Relaxed structures: KLuO2

In KLuO2, every Lu atom was replaced by Sc, Y or La. Each began in the structure of KLuO2, and the atoms and the lattice relaxed within its symmetry.

KScO2 (P63/mmc), held on the lattice of KLuO2, relaxed in r2SCAN:
{"group": "P6_3/mmc", "cell": {"a": 3.367, "c": 12.378}, "sites": [["K", "2c", "1/3", "2/3", 0.25], ["O", "4f", "1/3", "2/3", 0.5856], ["Sc", "2a", 0, 0, 0]]}

KScO2 (P63/mmc), held on the lattice of KLuO2, relaxed in PBEsol:
{"group": "P6_3/mmc", "cell": {"a": 3.354, "c": 12.291}, "sites": [["K", "2c", "1/3", "2/3", 0.25], ["O", "4f", "1/3", "2/3", 0.5857], ["Sc", "2a", 0, 0, 0]]}
